Relaxed structures from a DFT study of a Ge dangling bond (backed by three O) near the interface of GeO2 on Ge(001)

They can include metastable forms and reference structures, such as a clean host or a free molecule. Learned potentials proposed many of the starting structures, and made any amorphous part.

A reaction's end (ClGe124H6O63, net moment 1 μB), relaxed in r2SCAN:
194
Lattice="11.3532 0 0 0 11.3532 0 0.4811 -0.3806 28.5721" pbc="T T T"
O 5.046 4.753 0.102
H 4.368 9.368 0.104
O 5.767 0.574 0.516
O 3.12 2.85 0.825
O 8.52 8.214 0.802
H 11.091 5.473 1.031
H 10.034 0.921 1.244
Ge 7.13 1.473 1.236
Ge 9.746 9.434 1.225
Ge 2.075 7.478 1.295
Ge 1.937 1.671 1.459
Ge 4.263 4.028 1.52
Ge 3.873 9.238 1.525
Ge 10.147 4.413 1.609
Ge 7.39 7.139 1.719
Ge 9.005 0.221 2.2
Ge 0.183 8.403 2.635
Ge 2.976 5.68 2.749
Ge 3.026 11.221 2.745
Ge 0.185 2.813 2.808
Ge 5.862 2.776 2.865
Ge 5.735 8.439 2.91
Ge 8.706 5.643 3.086
Ge 10.079 1.334 4.149
Ge 4.458 1.274 4.209
Ge 1.581 4.258 4.201
Ge 1.49 9.897 4.15
Ge 7.224 9.929 4.176
Ge 7.229 4.174 4.33
Ge 4.401 6.949 4.299
Ge 10.213 7.084 4.287
Ge 8.683 2.719 5.636
Ge 3.01 2.764 5.562
Ge 2.943 8.446 5.587
Ge 8.691 8.51 5.581
Ge 0.102 11.276 5.61
Ge 5.863 -0.068 5.676
Ge 0.205 5.616 5.694
Ge 5.807 5.571 5.726
Ge 1.562 1.357 6.98
Ge 10.102 4.165 7.038
Ge 7.274 7.054 7.01
Ge 4.398 9.836 7.021
Ge 7.274 1.336 7.091
Ge 4.391 4.133 7.089
Ge 1.601 7.03 7.094
Ge 10.067 9.876 7.074
Ge 2.977 -0.07 8.4
Ge 0.171 2.749 8.448
Ge 8.673 5.606 8.416
Ge 5.838 8.433 8.444
Ge 8.671 -0.076 8.516
Ge 5.841 2.74 8.485
Ge 3.003 5.586 8.5
Ge 0.142 8.434 8.467
Ge 7.266 4.2 9.848
Ge 1.593 9.853 9.84
Ge 4.389 1.313 9.855
Ge 10.124 1.339 9.897
Ge 1.571 4.152 9.899
Ge 4.452 7.003 9.891
Ge 10.073 6.995 9.87
Ge 7.233 9.844 9.901
Ge 0.198 -0.112 11.281
Ge 5.769 -0.105 11.287
Ge 3.011 2.728 11.304
Ge 8.7 2.807 11.255
Ge 5.85 5.563 11.305
Ge 11.489 5.576 11.285
Ge 8.656 8.403 11.299
Ge 3.02 8.45 11.264
Ge 7.196 1.407 12.572
Ge 1.591 7.011 12.634
Ge 1.63 1.263 12.722
Ge 4.418 4.156 12.735
Ge 10.102 4.172 12.749
Ge 7.238 6.98 12.732
Ge 10.129 9.814 12.675
Ge 4.383 9.841 12.774
Ge 8.624 -0.03 13.87
Ge 5.841 2.724 14.145
Ge 11.574 2.692 14.077
Ge 2.964 5.602 14.083
Ge 5.782 8.372 14.149
Ge 11.583 8.384 14.114
Ge 8.681 5.611 14.165
Ge 2.993 -0.116 14.277
Ge 10.073 1.24 15.345
Ge 7.32 9.866 15.302
Ge 1.631 4.114 15.495
Ge 7.253 4.169 15.554
Ge 4.278 7.009 15.614
Ge 10.192 6.964 15.564
Ge 4.524 1.255 15.66
Ge 1.56 9.76 15.714
Ge 9.17 8.945 16.556
Ge 8.943 2.869 16.735
Ge 10.899 10.76 16.698
Ge 3.336 3.025 16.921
Ge 11.353 5.252 16.893
Ge 5.642 5.452 16.888
Ge 6.025 11.104 16.902
O 10.074 4.096 17.282
Ge 2.938 8.361 17.27
O 4.497 4.24 17.521
H 6.896 0.588 17.837
O 6.372 6.42 18.194
O 8.392 8.805 18.157
O 10.873 0.152 18.321
O 8.476 2.126 18.279
H 0.568 5.57 18.255
O 2.524 2.465 18.396
Ge 4.69 9.683 18.37
O 2.089 7.349 18.542
O 3.941 11.062 19.202
O 10.658 7.441 19.308
O 6.787 3.889 19.536
Ge 9.2 8.382 19.644
O 5.481 8.713 19.645
O 1.134 9.642 19.632
Ge 8.29 2.989 19.776
Ge 6.356 7.202 19.765
Ge 0.951 7.91 19.769
Ge 11.141 10.743 19.86
Ge 2.653 2.947 20.07
O 9.693 3.951 20.147
O 3.889 4.161 20.273
O 1.171 3.728 20.524
O 7.961 7.474 20.453
O 9.749 9.837 20.453
Ge 5.554 4.364 20.708
Ge 4.01 0.194 20.866
O 11.66 0.659 20.904
O 5.696 6.088 20.964
O 2.963 1.562 21.08
O 8.087 1.844 21.074
O 5.662 0.61 21.261
Ge 10.978 3.791 21.321
O 1.221 7.459 21.438
O 3.525 10.191 21.837
Ge 6.631 1.83 22.041
O 5.917 3.431 22.147
O 10.895 5.274 22.192
O 10.646 2.578 22.528
O 5.708 8.358 22.524
Ge 11.315 0.973 22.589
Ge 0.39 6.657 22.773
O 10.217 11.045 23.017
Ge 4.453 9.46 23.116
O 10.352 7.498 23.495
O 7.104 1.411 23.649
O 3.358 2.865 23.638
O 1.331 0.93 23.667
O 7.681 6.332 23.694
Ge 6.101 7.108 23.718
O 4.637 6.096 23.881
O 1.658 6.274 23.931
O 3.228 8.613 24.026
H 3.869 3.569 24.055
O 5.09 10.781 24.068
Ge 3.189 6.937 24.509
O 7.949 10.17 24.452
Ge 6.648 0.008 24.565
Ge 2.054 2.227 24.603
Ge 9.208 6.69 24.59
Ge 9.627 10.672 24.61
O 0.872 3.48 24.853
O 5.978 8.162 25.129
O 10.113 5.306 25.154
O 10.569 9.436 25.361
Cl 9.785 1.045 25.788
Ge 11.315 4.381 26.027
O 8.658 7.582 26.011
O 2.734 1.551 26.064
O 6.48 0.606 26.195
O 3.206 6.774 26.251
O 1.656 10.217 26.411
Ge 7.018 7.982 26.507
Ge 11.55 9.344 26.792
O 0.555 7.651 26.914
O 10.473 3.223 27.018
Ge 2.62 0.148 27.077
O 1.112 5.069 27.163
Ge 1.892 6.626 27.425
O 6.259 6.672 27.364
O 6.884 9.454 27.436
O 4.186 10.773 27.379
Ge 5.925 10.937 27.487
O 8.197 4.652 27.643
Ge 9.284 3.423 28.285
O 10.715 9.796 28.253
O 8.283 1.981 28.433
Ge 6.89 5.481 28.483
O 1.781 0.571 28.552

A reaction's end (ClGe124H5O63), relaxed in r2SCAN:
193
Lattice="11.3532 0 0 0 11.3532 0 0.4811 -0.3806 28.5721" pbc="T T T"
O 8.126 2.13 0.013
O 4.97 4.838 0.141
H 4.32 9.38 0.105
O 5.774 0.619 0.506
O 3.127 2.847 0.839
O 8.554 8.248 0.797
H 11.123 5.49 1.046
Ge 7.174 1.392 1.308
Ge 2.068 7.474 1.333
Ge 9.733 9.51 1.282
Ge 1.95 1.665 1.47
Ge 4.248 4.037 1.545
Ge 3.863 9.231 1.537
Ge 10.167 4.445 1.627
Ge 7.426 7.149 1.684
Ge 0.184 8.44 2.64
Ge 8.578 11.215 2.644
Ge 0.164 2.785 2.778
Ge 5.891 2.798 2.848
Ge 2.942 5.659 2.786
Ge 3.035 11.221 2.763
Ge 5.727 8.397 2.892
Ge 8.715 5.666 3.094
Ge 10.047 1.288 4.093
Ge 4.477 1.289 4.202
Ge 1.541 4.223 4.221
Ge 1.498 9.902 4.17
Ge 7.184 9.896 4.195
Ge 7.238 4.189 4.333
Ge 4.393 6.935 4.304
Ge 10.212 7.114 4.294
Ge 11.443 -0.07 5.603
Ge 8.692 2.712 5.613
Ge 3.009 2.757 5.566
Ge 2.944 8.444 5.597
Ge 8.671 8.505 5.602
Ge 5.847 -0.071 5.687
Ge 0.186 5.618 5.699
Ge 5.802 5.567 5.736
Ge 1.554 1.353 6.982
Ge 10.09 4.162 7.039
Ge 7.267 7.05 7.025
Ge 4.389 9.84 7.032
Ge 7.279 1.335 7.081
Ge 4.385 4.128 7.094
Ge 1.597 7.026 7.094
Ge 10.058 9.883 7.076
Ge 2.965 -0.074 8.407
Ge 0.167 2.753 8.449
Ge 8.66 5.601 8.423
Ge 8.667 -0.072 8.521
Ge 5.838 2.734 8.483
Ge 2.998 5.586 8.505
Ge 5.83 8.435 8.454
Ge 11.488 8.433 8.465
Ge 1.582 9.852 9.846
Ge 4.383 1.312 9.857
Ge 10.119 1.344 9.902
Ge 1.566 4.153 9.905
Ge 7.256 4.197 9.854
Ge 4.444 7.005 9.898
Ge 10.065 6.994 9.871
Ge 7.228 9.847 9.908
Ge 0.19 -0.11 11.286
Ge 5.762 -0.103 11.294
Ge 3.007 2.729 11.309
Ge 8.693 2.809 11.261
Ge 5.841 5.563 11.311
Ge 11.483 5.578 11.289
Ge 8.651 8.404 11.303
Ge 3.011 8.452 11.271
Ge 7.189 1.41 12.58
Ge 1.582 7.013 12.64
Ge 1.624 1.264 12.727
Ge 4.411 4.159 12.743
Ge 7.231 6.982 12.737
Ge 10.121 9.818 12.681
Ge 10.095 4.175 12.754
Ge 4.376 9.843 12.78
Ge 8.617 -0.026 13.878
Ge 11.567 2.695 14.082
Ge 2.957 5.606 14.09
Ge 11.575 8.388 14.12
Ge 5.833 2.728 14.155
Ge 8.674 5.614 14.172
Ge 5.776 8.375 14.155
Ge 2.986 -0.114 14.285
Ge 7.313 9.87 15.308
Ge 10.066 1.244 15.354
Ge 1.623 4.119 15.5
Ge 7.248 4.174 15.565
Ge 4.271 7.014 15.621
Ge 10.184 6.97 15.571
Ge 4.514 1.26 15.67
Ge 1.553 9.761 15.721
Ge 9.164 8.951 16.563
Ge 8.938 2.875 16.749
Ge 10.896 10.765 16.705
Ge 3.326 3.032 16.931
Ge 11.347 5.259 16.9
Ge 5.636 5.459 16.897
Ge 6.019 11.11 16.908
O 10.067 4.106 17.294
Ge 2.932 8.364 17.282
O 4.495 4.241 17.526
H 6.89 0.594 17.842
O 6.354 6.438 18.203
O 8.385 8.814 18.164
O 10.88 0.157 18.329
O 8.481 2.138 18.298
H 0.566 5.577 18.26
O 2.504 2.49 18.409
Ge 4.683 9.693 18.379
O 2.086 7.349 18.555
O 3.936 11.08 19.203
O 10.65 7.448 19.32
O 6.796 3.914 19.547
O 1.135 9.64 19.646
Ge 9.194 8.396 19.651
O 5.476 8.731 19.659
Ge 8.295 3.008 19.791
Ge 6.35 7.218 19.775
Ge 0.945 7.909 19.779
Ge 11.148 10.749 19.869
Ge 2.651 2.971 20.081
O 9.699 3.967 20.173
O 3.89 4.184 20.269
O 7.955 7.49 20.462
O 9.748 9.852 20.457
O 1.175 3.752 20.561
Ge 5.553 4.383 20.712
Ge 4.013 0.215 20.866
O 11.681 0.663 20.909
O 5.689 6.107 20.975
O 2.976 1.589 21.091
O 8.086 1.866 21.091
O 5.666 0.626 21.261
Ge 10.978 3.796 21.353
O 1.207 7.452 21.45
O 3.526 10.212 21.836
Ge 6.625 1.85 22.049
O 5.909 3.449 22.151
O 10.893 5.264 22.255
O 10.647 2.561 22.54
O 5.697 8.37 22.548
Ge 11.347 0.968 22.599
Ge 11.736 6.667 22.797
O 10.302 10.994 23.033
Ge 4.448 9.488 23.121
O 10.353 7.512 23.535
O 1.369 0.96 23.67
O 7.092 1.436 23.659
O 3.364 2.918 23.657
O 7.665 6.353 23.724
Ge 6.088 7.137 23.758
O 4.618 6.137 23.946
O 1.646 6.312 23.969
O 3.215 8.658 24.034
H 3.863 3.632 24.072
O 5.096 10.806 24.068
O 7.967 10.188 24.425
Ge 3.168 6.993 24.548
Ge 6.661 0.017 24.562
Ge 2.066 2.261 24.616
Ge 9.199 6.698 24.614
Ge 9.641 10.694 24.615
O 0.875 3.506 24.873
O 10.073 5.301 25.199
O 5.989 8.209 25.159
O 10.522 9.485 25.476
Cl 9.767 1.137 25.689
Ge 11.31 4.398 26.048
O 8.668 7.594 26.036
O 2.75 1.577 26.074
O 6.523 0.585 26.206
O 3.151 6.897 26.294
O 1.631 10.256 26.431
Ge 7.028 7.983 26.532
Ge 11.516 9.439 26.902
Ge 2.636 0.167 27.079
O 10.513 3.222 27.055
O 0.494 7.747 27.122
O 1.093 5.138 27.16
O 6.307 6.609 27.316
O 4.2 10.78 27.36
Ge 1.857 6.689 27.48
O 6.875 9.431 27.498
Ge 5.94 10.933 27.498
O 8.086 4.409 27.689
Ge 9.331 3.345 28.339
O 10.695 9.972 28.358
Ge 6.899 5.441 28.481
O 1.801 0.575 28.559

A reaction's end (ClGe124H6O63, net moment 1 μB), relaxed in HSE06:
194
Lattice="11.3532 0 0 0 11.3532 0 0.4811 -0.3806 28.5721" pbc="T T T"
H 4.355 9.307 0.078
O 5.027 4.893 0.217
O 5.811 0.592 0.569
O 8.587 8.256 0.838
O 3.182 2.841 0.873
H 11.178 5.432 1.038
Ge 7.217 1.37 1.337
Ge 2.04 7.424 1.293
Ge 9.776 9.489 1.345
Ge 1.987 1.662 1.461
Ge 10.206 4.364 1.545
Ge 3.87 9.166 1.505
Ge 4.289 4.042 1.574
Ge 7.473 7.125 1.689
Ge 0.209 8.396 2.669
Ge 3.059 11.179 2.721
Ge 8.61 11.197 2.677
Ge 0.193 2.752 2.776
Ge 2.94 5.643 2.783
Ge 5.925 2.783 2.862
Ge 5.743 8.356 2.88
Ge 8.76 5.596 3.042
Ge 10.08 1.269 4.106
Ge 4.494 1.252 4.179
Ge 1.554 4.2 4.22
Ge 1.531 9.879 4.162
Ge 7.191 9.864 4.191
Ge 7.274 4.17 4.333
Ge 4.401 6.914 4.299
Ge 10.231 7.049 4.282
Ge 3.029 2.726 5.547
Ge 8.72 2.692 5.618
Ge 2.967 8.428 5.596
Ge 8.686 8.459 5.578
Ge 0.119 11.254 5.601
Ge 5.821 5.546 5.724
Ge 0.207 5.587 5.706
Ge 5.859 11.256 5.679
Ge 1.576 1.333 6.976
Ge 10.109 4.14 7.047
Ge 7.28 7.028 7.018
Ge 4.407 9.822 7.033
Ge 7.295 1.312 7.071
Ge 4.404 4.101 7.077
Ge 1.616 7.008 7.088
Ge 10.073 9.846 7.054
Ge 2.982 -0.09 8.404
Ge 0.189 2.732 8.447
Ge 8.675 5.584 8.419
Ge 5.849 8.417 8.448
Ge 8.685 -0.1 8.503
Ge 5.855 2.713 8.473
Ge 3.018 5.564 8.491
Ge 0.149 8.412 8.457
Ge 7.268 4.18 9.844
Ge 1.593 9.837 9.836
Ge 4.398 1.299 9.852
Ge 10.133 1.321 9.887
Ge 1.584 4.14 9.898
Ge 4.457 6.988 9.885
Ge 10.077 6.981 9.867
Ge 7.244 9.831 9.9
Ge 8.708 2.79 11.245
Ge 0.201 -0.126 11.277
Ge 5.777 -0.117 11.284
Ge 3.022 2.718 11.305
Ge 5.853 5.55 11.298
Ge 11.497 5.567 11.281
Ge 3.025 8.439 11.256
Ge 8.667 8.396 11.3
Ge 7.205 1.396 12.567
Ge 1.593 7.01 12.63
Ge 1.631 1.254 12.716
Ge 4.426 4.153 12.735
Ge 10.106 4.16 12.739
Ge 7.237 6.975 12.722
Ge 10.133 9.812 12.681
Ge 4.384 9.833 12.768
Ge 8.627 -0.032 13.878
Ge 5.854 2.718 14.136
Ge 11.573 2.684 14.073
Ge 2.967 5.604 14.076
Ge 8.681 5.605 14.148
Ge 0.237 8.388 14.116
Ge 5.782 8.367 14.144
Ge 2.993 -0.119 14.271
Ge 7.317 9.863 15.302
Ge 10.066 1.249 15.359
Ge 1.629 4.117 15.477
Ge 7.261 4.168 15.546
Ge 10.187 6.964 15.543
Ge 4.524 1.261 15.644
Ge 4.273 7.017 15.611
Ge 1.557 9.773 15.72
Ge 9.173 8.942 16.549
Ge 10.888 10.765 16.712
Ge 8.95 2.889 16.761
Ge 3.334 3.03 16.899
Ge 11.355 5.265 16.872
Ge 5.64 5.448 16.864
Ge 6.029 11.123 16.895
O 10.1 4.099 17.289
Ge 2.95 8.393 17.27
O 4.494 4.242 17.49
H 6.916 0.619 17.804
H 0.598 5.643 18.207
O 6.392 6.406 18.158
O 8.424 8.803 18.157
O 10.8 0.134 18.342
O 8.454 2.166 18.3
O 2.525 2.466 18.365
Ge 4.708 9.706 18.373
O 2.094 7.435 18.567
O 3.958 11.048 19.245
O 10.684 7.483 19.331
O 6.741 3.893 19.555
O 5.514 8.706 19.601
Ge 6.361 7.188 19.721
Ge 9.198 8.373 19.653
O 1.092 9.722 19.676
Ge 8.245 3.013 19.799
Ge 0.961 7.99 19.79
Ge 11.064 10.77 19.898
Ge 2.606 2.945 20.038
O 9.628 3.993 20.167
O 3.853 4.133 20.27
O 1.114 3.732 20.437
O 7.959 7.438 20.419
O 9.709 9.821 20.494
Ge 5.505 4.386 20.706
Ge 3.968 0.211 20.894
O 5.635 6.112 20.905
O 11.479 0.688 20.974
O 2.861 1.539 21.027
O 8.036 1.884 21.109
O 5.591 0.679 21.32
Ge 10.959 3.885 21.284
O 1.238 7.573 21.46
O 3.506 10.226 21.896
Ge 6.585 1.884 22.076
O 10.912 5.409 22.078
O 5.888 3.485 22.152
Ge 11.201 1.082 22.645
O 10.68 2.734 22.553
O 5.694 8.422 22.593
Ge 0.429 6.723 22.767
Ge 4.417 9.491 23.176
O 10 0.005 23.258
O 3.339 2.818 23.581
O 10.45 7.538 23.605
O 1.229 0.955 23.697
O 7.012 1.468 23.696
O 7.708 6.437 23.702
Ge 6.121 7.185 23.779
O 4.672 6.173 23.949
O 1.707 6.264 23.865
H 4.043 3.245 24.09
O 3.229 8.624 24.107
O 5.04 10.805 24.146
Ge 3.182 6.934 24.541
Ge 6.574 0.075 24.629
Ge 2.069 2.205 24.582
Ge 9.24 6.719 24.6
O 7.928 10.334 24.688
Ge 9.539 -0.276 24.938
O 0.954 3.505 24.89
O 10.039 5.251 25.116
O 6.038 8.22 25.194
O 10.523 9.789 25.589
Cl 5.559 3.773 25.663
O 2.785 1.485 26.002
Ge 11.225 4.295 25.979
O 8.739 7.635 26.016
H 5.911 2.6 26.078
O 6.39 0.7 26.265
O 3.065 6.71 26.27
Ge 7.111 8.03 26.538
O 1.728 10.162 26.545
O 10.358 3.009 26.798
Ge 11.547 9.442 26.937
O 0.459 7.729 26.986
Ge 2.661 0.156 27.098
O 0.85 5.099 27.195
Ge 1.74 6.606 27.43
O 6.425 6.66 27.352
O 6.92 9.494 27.474
O 4.213 10.803 27.48
Ge 5.945 10.958 27.557
O 8.128 4.359 27.722
Ge 9.372 3.228 28.234
O 1.804 0.686 28.52
Ge 6.97 5.439 28.48
O 10.823 9.929 28.451
O 8.616 1.668 28.559

A reaction's end (ClGe124H6O63, net moment 1 μB), relaxed in HSE06:
194
Lattice="11.3532 0 0 0 11.3532 0 0.4811 -0.3806 28.5721" pbc="T T T"
O 5.056 4.772 0.141
H 4.349 9.387 0.119
O 5.794 0.552 0.518
O 8.518 8.247 0.849
O 3.121 2.859 0.862
H 11.104 5.481 1.061
H 10.068 0.986 1.221
Ge 7.131 1.466 1.248
Ge 9.757 9.451 1.248
Ge 2.069 7.474 1.305
Ge 1.938 1.679 1.474
Ge 4.265 4.034 1.541
Ge 3.863 9.239 1.543
Ge 10.152 4.417 1.623
Ge 7.394 7.151 1.73
Ge 9.053 0.263 2.169
Ge 0.181 8.401 2.647
Ge 0.183 2.812 2.821
Ge 2.97 5.683 2.763
Ge 3.017 11.223 2.761
Ge 5.859 2.768 2.876
Ge 5.725 8.433 2.922
Ge 8.702 5.644 3.095
Ge 4.452 1.273 4.221
Ge 10.077 1.331 4.158
Ge 1.577 4.259 4.21
Ge 1.486 9.893 4.161
Ge 7.203 9.914 4.205
Ge 7.225 4.172 4.335
Ge 4.392 6.949 4.311
Ge 10.212 7.083 4.296
Ge 8.679 2.719 5.639
Ge 3.006 2.767 5.567
Ge 2.937 8.448 5.596
Ge 8.69 8.506 5.592
Ge 0.097 11.273 5.617
Ge 5.853 -0.066 5.693
Ge 0.202 5.616 5.701
Ge 5.802 5.568 5.731
Ge 1.558 1.357 6.982
Ge 10.098 4.164 7.041
Ge 7.27 7.051 7.014
Ge 4.389 9.835 7.031
Ge 7.273 1.337 7.097
Ge 4.387 4.131 7.095
Ge 1.597 7.031 7.1
Ge 10.062 9.877 7.082
Ge 2.969 -0.068 8.404
Ge 0.168 2.749 8.449
Ge 8.669 5.606 8.418
Ge 5.835 8.432 8.445
Ge 8.668 -0.076 8.521
Ge 5.837 2.74 8.489
Ge 2.999 5.587 8.503
Ge 11.49 8.434 8.471
Ge 7.262 4.201 9.849
Ge 1.587 9.854 9.842
Ge 4.385 1.314 9.856
Ge 10.121 1.341 9.898
Ge 1.568 4.151 9.899
Ge 4.449 7.003 9.89
Ge 10.068 6.996 9.873
Ge 7.229 9.843 9.903
Ge 0.192 -0.111 11.281
Ge 5.765 -0.106 11.286
Ge 3.007 2.728 11.305
Ge 8.698 2.808 11.252
Ge 5.845 5.564 11.303
Ge 11.486 5.576 11.283
Ge 8.653 8.405 11.301
Ge 3.018 8.452 11.26
Ge 7.194 1.406 12.565
Ge 1.59 7.012 12.627
Ge 1.626 1.261 12.719
Ge 4.415 4.158 12.732
Ge 10.1 4.171 12.745
Ge 7.233 6.981 12.727
Ge 10.125 9.816 12.676
Ge 4.379 9.841 12.77
Ge 8.62 -0.026 13.869
Ge 5.838 2.72 14.133
Ge 11.571 2.693 14.072
Ge 2.961 5.605 14.078
Ge 5.777 8.373 14.143
Ge 11.583 8.386 14.105
Ge 8.675 5.61 14.154
Ge 2.988 -0.118 14.271
Ge 10.068 1.247 15.343
Ge 7.313 9.869 15.295
Ge 1.627 4.116 15.486
Ge 7.25 4.166 15.539
Ge 10.188 6.967 15.544
Ge 4.518 1.257 15.646
Ge 4.275 7.014 15.607
Ge 1.556 9.759 15.705
Ge 9.172 8.948 16.535
Ge 8.939 2.878 16.736
Ge 10.898 10.762 16.687
Ge 3.334 3.024 16.905
Ge 11.344 5.258 16.876
Ge 5.641 5.448 16.868
Ge 6.017 11.11 16.895
O 10.064 4.111 17.261
Ge 2.936 8.365 17.262
O 4.499 4.235 17.486
H 6.892 0.599 17.821
O 8.414 8.797 18.137
H 0.57 5.589 18.23
O 6.388 6.396 18.171
O 10.879 0.128 18.316
O 8.47 2.14 18.275
O 2.542 2.455 18.38
Ge 4.689 9.684 18.364
O 2.087 7.359 18.527
O 3.954 11.043 19.224
O 10.664 7.443 19.301
O 6.786 3.883 19.544
Ge 9.204 8.375 19.626
O 5.493 8.689 19.598
O 1.128 9.631 19.632
Ge 6.365 7.186 19.73
Ge 8.284 2.987 19.777
Ge 0.953 7.904 19.759
Ge 11.144 10.732 19.857
Ge 2.653 2.934 20.05
O 9.686 3.939 20.154
O 3.89 4.14 20.256
O 7.963 7.465 20.418
O 9.751 9.827 20.434
O 1.16 3.697 20.486
Ge 5.546 4.363 20.697
Ge 4.015 0.188 20.878
O 11.669 0.628 20.912
O 5.687 6.085 20.923
O 2.969 1.558 21.061
O 8.071 1.852 21.075
O 5.653 0.627 21.279
Ge 10.985 3.783 21.306
O 1.208 7.451 21.424
O 3.546 10.194 21.86
Ge 6.624 1.844 22.047
O 5.913 3.441 22.134
O 10.931 5.257 22.186
O 10.667 2.566 22.506
O 5.706 8.345 22.536
Ge 11.336 0.967 22.589
Ge 0.401 6.649 22.767
O 10.25 11.043 23.039
Ge 4.466 9.452 23.133
O 10.367 7.468 23.508
O 1.345 0.954 23.667
O 7.076 1.434 23.658
O 3.364 2.886 23.662
O 7.686 6.327 23.693
Ge 6.107 7.096 23.718
O 4.647 6.091 23.887
O 1.68 6.278 23.906
O 3.254 8.599 24.047
H 3.886 3.574 24.084
O 5.113 10.764 24.078
O 7.957 10.203 24.444
Ge 3.2 6.923 24.511
Ge 6.653 0.025 24.572
Ge 2.065 2.236 24.615
Ge 9.21 6.671 24.589
Ge 9.633 10.685 24.619
O 0.885 3.48 24.889
O 5.99 8.141 25.126
O 10.106 5.293 25.168
O 10.553 9.458 25.399
Cl 9.764 1.066 25.778
Ge 11.305 4.372 26.043
O 8.651 7.569 25.997
O 2.745 1.557 26.069
O 6.479 0.599 26.204
O 3.196 6.729 26.247
O 1.646 10.256 26.417
Ge 7.021 7.974 26.503
Ge 11.562 9.36 26.804
O 0.598 7.681 26.916
O 10.463 3.221 27.031
Ge 2.631 0.162 27.086
O 1.072 5.089 27.184
Ge 1.894 6.621 27.429
O 6.273 6.672 27.372
O 6.869 9.444 27.421
O 4.191 10.787 27.388
Ge 5.929 10.931 27.493
O 8.199 4.65 27.678
Ge 9.286 3.421 28.302
O 10.75 9.788 28.279
O 8.285 1.991 28.464
Ge 6.895 5.49 28.495
O 1.804 0.589 28.56
